Relaxed structures from a DFT study of an adlayer of OH on Ru/Si-terminated CsCl-type RuSi(110)

They can include metastable forms and reference structures, such as a clean host or a free molecule. Learned potentials proposed many of the starting structures, and made any amorphous part.

A slab (H14O14Ru32Si32), relaxed in rev-vdW-DF2 with the first 32 atoms held:
92
Lattice="10.1525 0 0 -3.3842 9.5719 0 0 0 22.5" pbc="T T F"
Ru 0.846 1.196 6
Si 3.384 1.196 6
Ru 5.922 1.196 6
Si 8.46 1.196 6
Si 0 3.59 6
Ru 2.538 3.59 6
Si 5.076 3.59 6
Ru 7.614 3.59 6
Ru -0.846 5.982 6
Si 1.692 5.982 6
Ru 4.23 5.982 6
Si 6.768 5.982 6
Si -1.692 8.375 6
Ru 0.846 8.375 6
Si 3.384 8.375 6
Ru 5.922 8.375 6
Si 0 0 8.072
Ru 2.538 0 8.072
Si 5.076 0 8.072
Ru 7.614 0 8.072
Ru -0.846 2.393 8.072
Si 1.692 2.393 8.072
Ru 4.23 2.393 8.072
Si 6.768 2.393 8.072
Si -1.692 4.786 8.072
Ru 0.846 4.786 8.072
Si 3.384 4.786 8.072
Ru 5.922 4.786 8.072
Ru -2.538 7.179 8.072
Si 0 7.179 8.072
Ru 2.538 7.179 8.072
Si 5.076 7.179 8.072
Ru 0.835 1.183 10.026
Ru 7.562 3.544 10.032
Ru 2.506 3.582 10.033
Ru -0.872 5.959 10.042
Ru 4.231 5.992 10.025
Ru 0.846 8.393 10.036
Ru 5.965 8.381 9.992
Si 3.369 1.229 10.091
Ru 5.93 1.174 10.094
Si 8.495 1.198 10.194
Si -0.023 3.57 10.172
Si 5.044 3.664 10.24
Si 1.69 5.981 10.216
Si 6.774 6.02 10.151
Si 3.425 8.334 10.154
Si -1.652 8.371 10.241
Ru 4.413 9.424 12.047
Ru 4.221 2.317 12.109
Ru 0.8 4.746 12.084
Ru 5.961 4.908 12.147
Ru 2.498 7.207 12.092
Si 1.857 9.522 12.147
Ru 2.542 0.247 12.155
Ru 9.228 2.464 12.164
Ru -2.477 7.256 12.182
Si 6.772 2.478 12.448
Si 1.654 2.55 12.537
Si 0.081 0.195 12.674
Si -1.584 5.12 12.826
Si 5.138 7.123 12.933
O 2.526 5.159 13.289
Si 4.057 4.323 13.354
Si -0.677 7.9 13.593
O 0.955 7.409 13.794
O 2.592 9.471 13.758
O 3.639 1.023 13.869
O 7.294 4.785 13.99
O -0.295 5.08 13.996
H 2.23 5.545 14.145
O 3.82 7.162 14.076
O 6.404 7.226 14.142
H 6.068 0.813 14.188
O 6.637 2.256 14.204
O 1.742 2.703 14.273
H 1.398 8.113 14.333
H 3.599 8.087 14.345
O 0.045 0.156 14.41
H 2.944 1.526 14.364
O -0.859 2.579 14.351
H -0.426 4.151 14.402
H 7.041 5.633 14.447
H 8.349 2.566 14.639
H 6.036 2.911 14.623
H 6.46 8.126 14.578
H 9.751 1.023 14.678
H 0.834 2.619 14.659
O 4.293 4.09 14.991
O -1.046 8.191 15.175
H -1.801 8.816 15.253
H 3.555 3.614 15.418

A slab (H14O14Ru32Si32), relaxed in rev-vdW-DF2 with the first 32 atoms held:
92
Lattice="10.1525 0 0 -3.3842 9.5719 0 0 0 22.5" pbc="T T F"
Ru 0.846 1.196 6
Si 3.384 1.196 6
Ru 5.922 1.196 6
Si 8.46 1.196 6
Si 0 3.59 6
Ru 2.538 3.59 6
Si 5.076 3.59 6
Ru 7.614 3.59 6
Ru -0.846 5.982 6
Si 1.692 5.982 6
Ru 4.23 5.982 6
Si 6.768 5.982 6
Si -1.692 8.375 6
Ru 0.846 8.375 6
Si 3.384 8.375 6
Ru 5.922 8.375 6
Si 0 0 8.072
Ru 2.538 0 8.072
Si 5.076 0 8.072
Ru 7.614 0 8.072
Ru -0.846 2.393 8.072
Si 1.692 2.393 8.072
Ru 4.23 2.393 8.072
Si 6.768 2.393 8.072
Si -1.692 4.786 8.072
Ru 0.846 4.786 8.072
Si 3.384 4.786 8.072
Ru 5.922 4.786 8.072
Ru -2.538 7.179 8.072
Si 0 7.179 8.072
Ru 2.538 7.179 8.072
Si 5.076 7.179 8.072
Ru 0.84 1.195 10.04
Ru 7.556 3.53 10.028
Ru 2.519 3.587 10.023
Ru 4.231 5.995 10.022
Ru 0.839 8.373 10.038
Ru 5.971 8.39 9.981
Si 3.358 1.221 10.082
Ru 5.921 1.164 10.117
Ru -0.871 5.939 10.061
Si 6.776 6.008 10.145
Si 3.411 8.337 10.142
Si 8.49 1.179 10.198
Si -0.02 3.577 10.193
Si 5.031 3.651 10.223
Si -1.667 8.347 10.245
Si 1.719 5.974 10.285
Ru 4.418 9.369 12.045
Ru 4.18 2.323 12.113
Ru 0.848 4.711 12.119
Ru 5.923 4.883 12.122
Ru 2.515 7.27 12.125
Si 1.712 9.547 12.107
Ru 2.539 0.2 12.155
Ru 9.186 2.449 12.167
Ru -2.553 7.227 12.179
Si 6.725 2.441 12.41
Si 1.581 2.457 12.472
Si 0.038 0.139 12.687
Si -1.631 5.033 12.785
Si 5.091 7.073 12.95
Si 4.071 4.3 13.423
Si -0.686 7.854 13.513
O 0.874 7.176 13.556
O 2.607 9.412 13.556
O 2.472 4.848 13.718
O 3.652 1.057 13.861
O 7.244 4.777 14.002
O -0.36 4.998 13.997
O 3.743 7.115 14.024
H 6.117 0.69 14.087
O 6.612 2.173 14.165
H 2.059 4.057 14.242
H 0.935 6.428 14.194
O 6.333 7.177 14.187
O 1.623 2.598 14.257
O 0.04 0.09 14.426
H 2.962 1.542 14.378
O 9.226 2.539 14.359
H -0.522 4.057 14.396
H 7.063 5.682 14.389
H 0.706 2.473 14.624
H 8.281 2.502 14.641
H 5.843 2.628 14.571
H 6.401 8.092 14.595
H 9.691 0.904 14.724
H 3.557 6.406 14.67
O 4.54 4.189 15.044
O -0.981 8.028 15.126
H 5.473 4.446 15.185
H -1.722 8.647 15.29

A slab (H14O14Ru32Si32), relaxed in rev-vdW-DF2 with the first 32 atoms held:
92
Lattice="10.1525 0 0 -3.3842 9.5719 0 0 0 22.5" pbc="T T F"
Ru 0.846 1.196 6
Si 3.384 1.196 6
Ru 5.922 1.196 6
Si 8.46 1.196 6
Si 0 3.59 6
Ru 2.538 3.59 6
Si 5.076 3.59 6
Ru 7.614 3.59 6
Ru -0.846 5.982 6
Si 1.692 5.982 6
Ru 4.23 5.982 6
Si 6.768 5.982 6
Si -1.692 8.375 6
Ru 0.846 8.375 6
Si 3.384 8.375 6
Ru 5.922 8.375 6
Si 0 0 8.072
Ru 2.538 0 8.072
Si 5.076 0 8.072
Ru 7.614 0 8.072
Ru -0.846 2.393 8.072
Si 1.692 2.393 8.072
Ru 4.23 2.393 8.072
Si 6.768 2.393 8.072
Si -1.692 4.786 8.072
Ru 0.846 4.786 8.072
Si 3.384 4.786 8.072
Ru 5.922 4.786 8.072
Ru -2.538 7.179 8.072
Si 0 7.179 8.072
Ru 2.538 7.179 8.072
Si 5.076 7.179 8.072
Ru 0.844 1.187 10.036
Ru 2.507 3.57 10.036
Ru -0.895 5.958 10.045
Ru 4.225 5.981 10.002
Ru 0.845 8.405 10.021
Ru 5.958 8.395 9.975
Si 3.357 1.218 10.118
Ru 5.944 1.179 10.126
Ru 7.57 3.546 10.051
Si 1.67 5.973 10.149
Si 8.505 1.186 10.217
Si -0.024 3.574 10.192
Si 5.031 3.661 10.246
Si 6.751 6.03 10.152
Si 3.463 8.328 10.19
Si -1.642 8.381 10.263
Ru 0.839 4.822 12.045
Ru 2.472 7.119 12.003
Ru 4.198 2.308 12.141
Ru 5.926 4.904 12.129
Ru 7.575 7.253 12.146
Ru 4.453 9.392 12.089
Si 1.885 9.46 12.117
Ru 2.617 0.175 12.178
Ru 9.24 2.452 12.176
Si 6.743 2.437 12.367
Si 1.638 2.568 12.525
Si -1.65 4.958 12.535
Si 0.137 0.162 12.707
Si 5.082 7.096 13.119
O 2.583 5.24 13.333
Si 4.059 4.322 13.393
Si -0.558 7.596 13.629
O 2.72 9.458 13.706
O -0.428 5.713 13.776
O 3.68 1.033 13.893
O 7.393 4.769 13.865
O 1.156 7.489 13.869
H 6.188 0.792 14.142
H 2.429 5.777 14.149
O 6.522 7.208 14.092
O 6.616 2.302 14.196
O 1.732 2.729 14.225
O -0.826 2.559 14.33
H 7.332 3.872 14.269
H 1.524 8.322 14.258
O 0.173 0.15 14.431
H 2.998 1.55 14.393
O 4.045 7.069 14.516
H 0.809 2.742 14.604
H 5.79 2.703 14.561
H 3.609 7.941 14.619
H 6.575 8.082 14.564
H -0.244 1.03 14.698
H 8.432 2.391 14.689
H -0.391 5.293 14.664
O 4.378 4.095 15.018
O -1.012 7.973 15.172
H -1.693 8.677 15.211
H 4.627 4.908 15.498

A slab (H16O16Ru32Si32), relaxed in rev-vdW-DF2 with the first 32 atoms held:
96
Lattice="10.1525 0 0 -3.3842 9.5719 0 0 0 22.5" pbc="T T F"
Ru 0.846 1.196 6
Si 3.384 1.196 6
Ru 5.922 1.196 6
Si 8.46 1.196 6
Si 0 3.59 6
Ru 2.538 3.59 6
Si 5.076 3.59 6
Ru 7.614 3.59 6
Ru -0.846 5.982 6
Si 1.692 5.982 6
Ru 4.23 5.982 6
Si 6.768 5.982 6
Si -1.692 8.375 6
Ru 0.846 8.375 6
Si 3.384 8.375 6
Ru 5.922 8.375 6
Si 0 0 8.072
Ru 2.538 0 8.072
Si 5.076 0 8.072
Ru 7.614 0 8.072
Ru -0.846 2.393 8.072
Si 1.692 2.393 8.072
Ru 4.23 2.393 8.072
Si 6.768 2.393 8.072
Si -1.692 4.786 8.072
Ru 0.846 4.786 8.072
Si 3.384 4.786 8.072
Ru 5.922 4.786 8.072
Ru -2.538 7.179 8.072
Si 0 7.179 8.072
Ru 2.538 7.179 8.072
Si 5.076 7.179 8.072
Ru 0.864 1.216 10.014
Ru 5.935 1.179 9.971
Ru 2.56 3.599 10.037
Ru -0.875 5.985 10.039
Ru 4.228 5.989 10.032
Ru 0.851 8.392 9.981
Ru 5.957 8.406 10.042
Si 5.075 3.534 10.097
Ru 7.64 3.626 10.079
Si 3.363 1.177 10.153
Si 8.46 1.173 10.194
Si 0.066 3.589 10.196
Si 1.665 5.93 10.224
Si 3.426 8.339 10.171
Si -1.663 8.411 10.16
Si 6.764 5.982 10.278
Ru 4.591 2.191 12.114
Ru -0.773 2.297 12.09
Ru 5.681 4.505 12.082
Ru -2.413 7.312 12.116
Ru 2.329 7.279 12.124
Ru -0.712 9.528 12.121
Ru 7.437 0.136 12.198
Ru 0.728 4.81 12.216
Si 8.13 4.457 12.409
Si 1.738 9.459 12.944
O 2.725 1.805 13.043
O 5.654 6.673 13.008
Si 0.014 7.243 12.977
Si 1.277 2.672 13.215
Si 6.678 2.071 13.428
Si 4.281 7.713 13.395
Si 2.693 5.423 13.471
Si 9.351 0.429 13.554
O 7.968 3.178 13.617
O 4.135 4.562 13.638
O 7.841 5.678 13.647
O -3.078 8.718 13.731
H 6.106 6.424 13.849
O 0.006 5.884 14.148
H -1.479 5.74 14.223
O -0.614 8.376 14.206
H -2.249 8.804 14.278
H 4.118 3.952 14.468
H 0.134 8.823 14.718
O 1.587 9.39 14.657
H 0.764 5.852 14.81
O 1.253 2.702 14.921
H 5.454 0.544 15.125
O 6.24 2.031 15.085
O 4.428 7.657 15.069
O 9.246 0.932 15.169
O 2.337 5.638 15.153
H 0.517 2.178 15.314
H 3.003 2.626 15.543
H 8.502 3.509 15.539
H 3.659 7.223 15.492
H 4.608 2.544 15.672
H 6.897 2.472 15.698
H 2.549 4.87 15.72
H 8.889 0.243 15.761
O 3.822 3.138 15.762
O 8.114 3.462 16.44
H 7.784 4.36 16.616

A slab (H16O16Ru32Si32), relaxed in rev-vdW-DF2 with the first 32 atoms held:
96
Lattice="10.1525 0 0 -3.3842 9.5719 0 0 0 22.5" pbc="T T F"
Ru 0.846 1.196 6
Si 3.384 1.196 6
Ru 5.922 1.196 6
Si 8.46 1.196 6
Si 0 3.59 6
Ru 2.538 3.59 6
Si 5.076 3.59 6
Ru 7.614 3.59 6
Ru -0.846 5.982 6
Si 1.692 5.982 6
Ru 4.23 5.982 6
Si 6.768 5.982 6
Si -1.692 8.375 6
Ru 0.846 8.375 6
Si 3.384 8.375 6
Ru 5.922 8.375 6
Si 0 0 8.072
Ru 2.538 0 8.072
Si 5.076 0 8.072
Ru 7.614 0 8.072
Ru -0.846 2.393 8.072
Si 1.692 2.393 8.072
Ru 4.23 2.393 8.072
Si 6.768 2.393 8.072
Si -1.692 4.786 8.072
Ru 0.846 4.786 8.072
Si 3.384 4.786 8.072
Ru 5.922 4.786 8.072
Ru -2.538 7.179 8.072
Si 0 7.179 8.072
Ru 2.538 7.179 8.072
Si 5.076 7.179 8.072
Ru 0.866 8.397 9.941
Ru 5.908 1.248 10.031
Ru -0.867 5.952 9.978
Ru 5.911 8.317 10.026
Ru 0.862 1.14 10.051
Ru 7.662 3.51 10.13
Ru 2.493 3.591 10.072
Si 5.102 3.601 10.092
Ru 4.131 5.971 10.133
Si -1.687 8.345 10.14
Si 8.55 1.135 10.203
Si 3.359 1.191 10.25
Si 0.016 3.457 10.242
Si 1.624 5.985 10.165
Si 6.803 6.013 10.221
Si 3.339 8.317 10.163
Ru 4.253 2.517 12.019
Ru 0.451 4.909 12.04
Si 6.94 2.277 12.066
Ru 5.945 4.842 12.054
Ru -0.624 9.275 12.071
Ru 4.028 9.534 12.076
Ru 2.081 7.335 12.203
Ru -0.671 2.168 12.287
Si 2.904 4.994 12.306
Ru -1.578 6.817 12.315
Si 5.045 0.257 12.667
O 6.024 3.03 13.272
Si 4.084 7.587 13.437
Si 9.273 0.048 13.474
Si 7.815 4.957 13.535
O 5.178 6.29 13.456
O 6.932 8.259 13.549
Si 1.314 1.843 13.764
O 2.962 2.478 13.823
O 8.606 3.494 13.986
O 3.008 4.95 14.042
O 1.976 0.254 14.112
Si -0.116 6.677 14.137
H -2.468 8.551 14.124
H 3.545 1.835 14.309
H 3.187 4.015 14.318
H 5.687 6.213 14.299
O 1.392 7.408 14.33
O 4.786 0.409 14.412
O 0.457 5.087 14.363
H -0.713 3.715 14.484
H 1.456 5.037 14.517
H 1.398 8.38 14.608
H 2.663 0.186 14.809
H 6.529 2.437 14.877
H 5.536 0.835 14.957
O 9.052 0.374 15.144
O 7.165 5.386 15.069
O 3.948 7.804 15.108
O 0.866 2.374 15.289
H 7.503 1.439 15.549
O -0.853 7.235 15.525
H 0.135 1.821 15.64
H 3.475 7.076 15.552
H 5.257 9.167 15.584
O 6.612 1.846 15.666
H 7.014 4.628 15.667
H -1.714 6.799 15.694

A slab (H16O16Ru32Si32), relaxed in rev-vdW-DF2 with the first 32 atoms held:
96
Lattice="10.1525 0 0 -3.3842 9.5719 0 0 0 22.5" pbc="T T F"
Ru 0.846 1.196 6
Si 3.384 1.196 6
Ru 5.922 1.196 6
Si 8.46 1.196 6
Si 0 3.59 6
Ru 2.538 3.59 6
Si 5.076 3.59 6
Ru 7.614 3.59 6
Ru -0.846 5.982 6
Si 1.692 5.982 6
Ru 4.23 5.982 6
Si 6.768 5.982 6
Si -1.692 8.375 6
Ru 0.846 8.375 6
Si 3.384 8.375 6
Ru 5.922 8.375 6
Si 0 0 8.072
Ru 2.538 0 8.072
Si 5.076 0 8.072
Ru 7.614 0 8.072
Ru -0.846 2.393 8.072
Si 1.692 2.393 8.072
Ru 4.23 2.393 8.072
Si 6.768 2.393 8.072
Si -1.692 4.786 8.072
Ru 0.846 4.786 8.072
Si 3.384 4.786 8.072
Ru 5.922 4.786 8.072
Ru -2.538 7.179 8.072
Si 0 7.179 8.072
Ru 2.538 7.179 8.072
Si 5.076 7.179 8.072
Ru 0.792 1.173 10.031
Ru 7.606 3.62 10.033
Ru 4.209 5.984 10.036
Ru 0.822 8.367 9.991
Ru 5.931 1.152 10.069
Ru 2.539 3.594 10.054
Ru -0.825 5.912 10.114
Si 6.814 6.008 10.137
Si 3.36 8.314 10.121
Ru 5.845 8.338 10.088
Si -1.64 8.421 10.14
Si 8.448 1.154 10.24
Si 3.385 1.291 10.165
Si 0.087 3.517 10.231
Si 5.12 3.576 10.159
Si 1.68 5.941 10.274
Ru 2.619 0.133 12.018
Si -1.591 4.667 12.046
Si 1.721 9.453 11.962
Ru 5.859 4.861 12.051
Si 4.864 7.147 12.112
Ru -2.446 7.357 12.055
Ru 9.062 2.371 12.221
Ru 4.526 2.495 12.173
Ru 2.304 7.226 12.161
Ru 4.158 9.48 12.184
Ru 0.918 4.658 12.299
O 7.602 5.554 13.111
Si -0.099 7.386 13.069
O 4.333 0.681 13.221
Si 6.826 2.557 13.275
Si 9.473 0.514 13.615
Si 0.717 2.735 13.622
O 4.883 7.841 13.749
O -2.977 8.743 13.734
O 1.785 1.405 13.76
Si 2.904 4.577 13.752
O 4.48 5.314 13.765
O 0.042 5.903 13.951
O 6.762 0.955 14.058
H 2.641 1.731 14.158
O 3.646 3.034 14.169
H 5.787 7.845 14.161
H -2.115 8.827 14.244
H 5.84 0.671 14.262
H 5.064 4.967 14.482
H -0.719 5.62 14.523
O 2.426 7.605 14.476
H 3.414 7.72 14.503
O -0.48 8.286 14.519
O 6.41 3.428 14.712
H 0.168 8.997 14.681
H 4.438 3.114 14.751
H 2.26 6.748 14.961
H 7.152 3.886 15.184
O 9.173 0.593 15.275
O 0.502 3.059 15.317
O 2.508 5.1 15.327
H 8.255 0.912 15.403
H 1.729 4.613 15.661
H 0.25 2.214 15.753
H -0.785 4.034 15.783
O -1.557 4.669 15.869
H -1.493 5.087 16.743

A slab (H16O16Ru32Si32), relaxed in rev-vdW-DF2 with the first 32 atoms held:
96
Lattice="10.1525 0 0 -3.3842 9.5719 0 0 0 22.5" pbc="T T F"
Ru 0.846 1.196 6
Si 3.384 1.196 6
Ru 5.922 1.196 6
Si 8.46 1.196 6
Si 0 3.59 6
Ru 2.538 3.59 6
Si 5.076 3.59 6
Ru 7.614 3.59 6
Ru -0.846 5.982 6
Si 1.692 5.982 6
Ru 4.23 5.982 6
Si 6.768 5.982 6
Si -1.692 8.375 6
Ru 0.846 8.375 6
Si 3.384 8.375 6
Ru 5.922 8.375 6
Si 0 0 8.072
Ru 2.538 0 8.072
Si 5.076 0 8.072
Ru 7.614 0 8.072
Ru -0.846 2.393 8.072
Si 1.692 2.393 8.072
Ru 4.23 2.393 8.072
Si 6.768 2.393 8.072
Si -1.692 4.786 8.072
Ru 0.846 4.786 8.072
Si 3.384 4.786 8.072
Ru 5.922 4.786 8.072
Ru -2.538 7.179 8.072
Si 0 7.179 8.072
Ru 2.538 7.179 8.072
Si 5.076 7.179 8.072
Ru 0.863 1.216 10.015
Ru 5.933 1.176 9.975
Ru 2.558 3.6 10.036
Ru -0.878 5.981 10.04
Ru 4.227 5.993 10.032
Ru 0.852 8.392 9.978
Ru 5.957 8.406 10.043
Si 5.074 3.543 10.096
Ru 7.634 3.624 10.075
Si 3.36 1.176 10.15
Si 8.461 1.172 10.2
Si 0.065 3.592 10.193
Si 1.668 5.936 10.222
Si 3.435 8.35 10.177
Si -1.659 8.414 10.156
Si 6.764 5.984 10.279
Ru 4.578 2.194 12.106
Ru -0.767 2.303 12.087
Ru 5.688 4.5 12.087
Ru -2.405 7.325 12.114
Ru 2.335 7.288 12.123
Ru -0.705 9.525 12.121
Ru 7.453 0.153 12.219
Ru 0.735 4.819 12.208
Si 8.152 4.463 12.389
Si 1.753 9.467 12.949
O 2.733 1.799 13.037
O 5.677 6.683 13.003
Si 0.026 7.243 12.991
Si 1.296 2.692 13.193
Si 6.662 2.115 13.392
Si 4.301 7.704 13.372
Si 2.693 5.441 13.484
Si 9.348 0.443 13.604
O 7.979 3.191 13.627
O 4.14 4.585 13.641
O 7.845 5.685 13.624
O -3.051 8.758 13.707
H 6.116 6.42 13.848
O 0.002 5.865 14.145
H -1.483 5.749 14.21
O -0.588 8.363 14.224
H -2.275 8.805 14.324
H 4.129 3.995 14.478
H 0.164 8.806 14.73
O 1.634 9.38 14.673
H 0.761 5.802 14.809
O 1.27 2.721 14.903
O 4.464 7.565 15.028
H 5.426 0.592 15.118
O 6.185 2.093 15.056
O 2.291 5.612 15.142
O 9.427 0.835 15.243
H 0.649 2.037 15.255
H 8.506 3.631 15.391
H 2.926 2.724 15.542
H 3.634 7.74 15.507
H 8.848 1.528 15.62
H 6.802 2.543 15.682
H 4.524 2.58 15.706
H 2.657 4.932 15.74
O 3.763 3.197 15.805
O 8.317 3.257 16.284
H 8.753 3.815 16.947

A slab (H16O16Ru32Si32), relaxed in rev-vdW-DF2 with the first 32 atoms held:
96
Lattice="10.1525 0 0 -3.3842 9.5719 0 0 0 22.5" pbc="T T F"
Ru 0.846 1.196 6
Si 3.384 1.196 6
Ru 5.922 1.196 6
Si 8.46 1.196 6
Si 0 3.59 6
Ru 2.538 3.59 6
Si 5.076 3.59 6
Ru 7.614 3.59 6
Ru -0.846 5.982 6
Si 1.692 5.982 6
Ru 4.23 5.982 6
Si 6.768 5.982 6
Si -1.692 8.375 6
Ru 0.846 8.375 6
Si 3.384 8.375 6
Ru 5.922 8.375 6
Si 0 0 8.072
Ru 2.538 0 8.072
Si 5.076 0 8.072
Ru 7.614 0 8.072
Ru -0.846 2.393 8.072
Si 1.692 2.393 8.072
Ru 4.23 2.393 8.072
Si 6.768 2.393 8.072
Si -1.692 4.786 8.072
Ru 0.846 4.786 8.072
Si 3.384 4.786 8.072
Ru 5.922 4.786 8.072
Ru -2.538 7.179 8.072
Si 0 7.179 8.072
Ru 2.538 7.179 8.072
Si 5.076 7.179 8.072
Ru 5.949 1.193 9.986
Ru 2.507 3.613 9.995
Ru 7.62 3.573 10.031
Ru -0.884 6.004 10.011
Ru 4.236 5.969 10.005
Ru 0.873 8.378 9.998
Ru 5.979 8.36 10.025
Ru 0.872 1.208 10.052
Si 5.074 3.559 10.144
Si 3.393 1.15 10.155
Si 8.521 1.181 10.204
Si -0.026 3.541 10.23
Si 1.656 5.938 10.195
Si 3.404 8.314 10.16
Si 6.785 5.946 10.275
Si -1.634 8.395 10.25
Ru 4.287 2.274 11.996
Ru 7.463 0.041 12.082
Ru 5.862 4.614 12.122
Ru 0.53 4.903 12.137
Ru 2.396 7.144 12.142
Ru -2.497 7.24 12.147
Ru 9.226 2.41 12.244
Ru -0.653 9.524 12.155
Si 6.614 2.293 12.505
Si 1.718 9.491 12.626
Si 8.201 4.81 12.76
Si 0.038 7.195 12.907
O 2.341 3.686 13.035
O 5.63 6.767 13.204
Si 1.09 2.588 13.459
Si 2.907 5.24 13.547
Si 4.249 7.735 13.47
Si 9.253 0.442 13.575
O -3.068 8.817 13.665
O 2.063 1.266 13.848
O 4.472 4.599 13.929
O 8.507 3.608 14.04
H 6.239 6.634 13.984
O 7.768 6.016 14.069
O -0.454 8.377 14.126
O 6.334 2.319 14.247
O 0.053 5.916 14.165
H -2.264 9.041 14.192
O 1.785 9.523 14.369
H 2.791 1.527 14.508
H -0.827 3.771 14.577
H -1.584 6.167 14.63
H 0.321 8.823 14.583
H 5.686 0.747 14.654
H 7.129 2.739 14.664
H 4.899 5.08 14.663
H 0.897 5.912 14.712
H 4.685 2.428 15.149
O 0.761 3.12 15.079
O 9.108 0.85 15.216
O 2.326 5.331 15.158
O 4.291 7.711 15.162
H 1.867 4.498 15.433
H 3.41 7.907 15.533
O 3.846 2.2 15.625
H 0.326 2.388 15.571
H 8.819 0.084 15.749
H 3.484 3.062 15.896

A slab (H16O16Ru32Si32), relaxed in rev-vdW-DF2 with the first 32 atoms held:
96
Lattice="10.1525 0 0 -3.3842 9.5719 0 0 0 22.5" pbc="T T F"
Ru 0.846 1.196 6
Si 3.384 1.196 6
Ru 5.922 1.196 6
Si 8.46 1.196 6
Si 0 3.59 6
Ru 2.538 3.59 6
Si 5.076 3.59 6
Ru 7.614 3.59 6
Ru -0.846 5.982 6
Si 1.692 5.982 6
Ru 4.23 5.982 6
Si 6.768 5.982 6
Si -1.692 8.375 6
Ru 0.846 8.375 6
Si 3.384 8.375 6
Ru 5.922 8.375 6
Si 0 0 8.072
Ru 2.538 0 8.072
Si 5.076 0 8.072
Ru 7.614 0 8.072
Ru -0.846 2.393 8.072
Si 1.692 2.393 8.072
Ru 4.23 2.393 8.072
Si 6.768 2.393 8.072
Si -1.692 4.786 8.072
Ru 0.846 4.786 8.072
Si 3.384 4.786 8.072
Ru 5.922 4.786 8.072
Ru -2.538 7.179 8.072
Si 0 7.179 8.072
Ru 2.538 7.179 8.072
Si 5.076 7.179 8.072
Ru 0.86 1.197 10.026
Ru 2.558 3.576 10.013
Ru 7.6 3.612 9.987
Ru 4.238 5.974 10.026
Ru 0.884 8.412 9.982
Ru 5.92 8.378 10.044
Ru 5.974 1.239 10.088
Ru -0.822 6.017 10.051
Si 1.752 5.964 10.055
Si 3.384 1.171 10.234
Si 8.521 1.194 10.199
Si 5.032 3.579 10.204
Si 6.77 5.984 10.204
Si -1.776 8.343 10.171
Si 0.032 3.613 10.256
Si 3.448 8.443 10.28
Ru -0.745 9.341 12.033
Ru 4.131 2.288 12.147
Ru 9.118 2.647 12.103
Ru 1.01 4.843 12.094
Ru 5.961 4.75 12.108
Ru 2.492 7.202 12.053
Si 6.615 2.453 12.2
Si -0.093 7.066 12.157
Ru 7.541 7.075 12.185
Ru 7.726 0.148 12.257
Si 3.429 4.714 12.557
O 5.781 6.609 13.245
Si 1.35 9.037 13.178
Si 4.47 7.616 13.292
Si 7.973 4.353 13.416
O -2.478 9.02 13.471
O 2.484 2.219 13.637
Si 1.051 3.113 13.72
O 0.316 6.258 13.735
Si 9.569 0.285 13.759
O 4.664 1.027 13.85
O 6.928 1.592 13.829
O -0.068 1.869 13.927
O -2.036 5.945 14.015
H 5.612 1.316 14.169
H -1.051 6.124 14.227
O 3.459 4.894 14.266
H 0.916 6.865 14.288
H -1.96 8.954 14.339
H 2.757 1.668 14.405
H 7.498 2.162 14.443
H 4.324 4.743 14.729
O 1.441 8.261 14.769
O 7.988 3.594 14.991
O 4.063 7.644 14.975
H 2.389 8.102 15.043
H 6.184 5.836 15.095
O 0.901 3.748 15.262
H 8.882 3.589 15.402
H 1.567 4.454 15.385
H 4.2 6.78 15.416
O 5.954 9.543 15.376
H 5.264 8.864 15.545
H -0.082 8.917 15.632
O -0.98 9.331 15.611
O 5.73 5.308 15.79
H 6.382 4.606 15.983
H -1.422 9.175 16.462

A slab (H16O16Ru32Si32), relaxed in rev-vdW-DF2 with the first 32 atoms held:
96
Lattice="10.1525 0 0 -3.3842 9.5719 0 0 0 22.5" pbc="T T F"
Ru 0.846 1.196 6
Si 3.384 1.196 6
Ru 5.922 1.196 6
Si 8.46 1.196 6
Si 0 3.59 6
Ru 2.538 3.59 6
Si 5.076 3.59 6
Ru 7.614 3.59 6
Ru -0.846 5.982 6
Si 1.692 5.982 6
Ru 4.23 5.982 6
Si 6.768 5.982 6
Si -1.692 8.375 6
Ru 0.846 8.375 6
Si 3.384 8.375 6
Ru 5.922 8.375 6
Si 0 0 8.072
Ru 2.538 0 8.072
Si 5.076 0 8.072
Ru 7.614 0 8.072
Ru -0.846 2.393 8.072
Si 1.692 2.393 8.072
Ru 4.23 2.393 8.072
Si 6.768 2.393 8.072
Si -1.692 4.786 8.072
Ru 0.846 4.786 8.072
Si 3.384 4.786 8.072
Ru 5.922 4.786 8.072
Ru -2.538 7.179 8.072
Si 0 7.179 8.072
Ru 2.538 7.179 8.072
Si 5.076 7.179 8.072
Ru 0.833 1.202 10.039
Ru 5.899 1.179 10.019
Ru 2.549 3.604 10.023
Ru 7.633 3.569 9.953
Ru 4.258 5.955 10.021
Ru 5.941 8.399 10.013
Si 3.419 1.262 10.094
Ru -0.903 5.988 10.143
Si 6.728 6.057 10.108
Ru 0.8 8.348 10.062
Si 8.492 1.253 10.209
Si 0.045 3.585 10.237
Si 1.69 5.986 10.188
Si 3.417 8.355 10.159
Si -1.703 8.366 10.25
Si 5.111 3.564 10.357
Ru 7.563 0.054 12.096
Ru 2.594 0.194 12.062
Ru 7.06 4.763 12.105
Ru 2.597 7.178 12.121
Ru 4.281 2.221 12.232
Ru 9.101 2.566 12.187
Ru 0.866 4.83 12.17
Ru 0.075 7.483 12.525
Si 1.77 9.462 12.623
Si 6.732 2.356 13.001
O 6.055 6.635 13.017
O 2.407 1.878 13.235
Si -1.125 5.103 13.349
Si 4.646 7.584 13.272
O -2.569 9.227 13.326
Si 9.504 0.553 13.369
Si 1.034 2.856 13.39
O 4.053 4.037 13.364
Si 2.788 5.19 13.438
H 6.881 7.037 13.395
H 4.916 4.223 13.843
O -1.565 6.763 13.839
O 6.455 3.88 13.959
H -2.07 9.187 14.203
O 1.676 9.514 14.393
H 7.177 4.028 14.641
Si 0.546 8.317 14.693
H -1.463 6.83 14.814
H 6.191 0.828 14.895
O 6.819 1.632 14.9
O -1.354 4.55 14.95
H 3.34 2.188 15.04
O 4.657 7.73 14.962
O 9.29 0.616 15.079
H 7.749 1.288 15.087
O 0.869 2.964 15.085
O 2.838 5.447 15.133
H -0.633 3.929 15.227
O -0.813 9.069 15.346
H 4.22 6.992 15.435
H 5.641 9.297 15.42
H 0.634 2.124 15.531
H 1.641 6.587 15.646
H 2.736 4.621 15.651
H 2.796 0.366 15.773
O 0.973 7.282 15.878
O 3.488 2.077 16.005
H 4.454 1.989 16.094
